Relaxed surfaces of SrHf3N4 (P63/mmc)

Miller indices refer to the conventional cell with roughly a = 3.3 Å, c = 22.4 Å. A slab's termination, or an adsorbate's site, needn't be the most stable one. Unless it was free, the lattice is the bulk crystal's, which may come from another functional.

A (0001) slab (12 Hf, 16 N and 4 Sr atoms), relaxed in r2SCAN:
32
Lattice="3.2552 0 0 0 5.6382 0 0 0 37.6983" pbc="T T F"
Sr 1.628 4.582 7.799
N 0 5.584 9.497
N 1.628 2.882 9.628
Hf 1.628 0.982 10.523
Hf 0 3.747 10.66
N 0 1.86 11.965
N 1.628 4.735 11.999
Hf 0 0.013 13.276
Hf 1.628 2.817 13.291
N 1.628 0.943 14.568
N 0 3.768 14.571
Hf 0 1.889 15.903
Hf 1.628 4.705 15.9
N 0 0.007 17.046
N 1.628 2.826 17.043
Sr 1.628 0.948 18.848
Sr 0 3.767 18.851
N 0 0.007 20.656
N 1.628 2.826 20.653
Hf 0 1.886 21.798
Hf 1.628 4.708 21.795
N 1.628 0.949 23.128
N 0 3.762 23.13
Hf 1.628 2.832 24.423
Hf 0 5.636 24.407
N 0 1.916 25.7
N 1.628 4.679 25.733
Hf 1.628 0.927 27.038
Hf 0 3.801 27.175
N 0 0.062 28.07
N 1.628 2.765 28.201
Sr 0 1.762 29.899
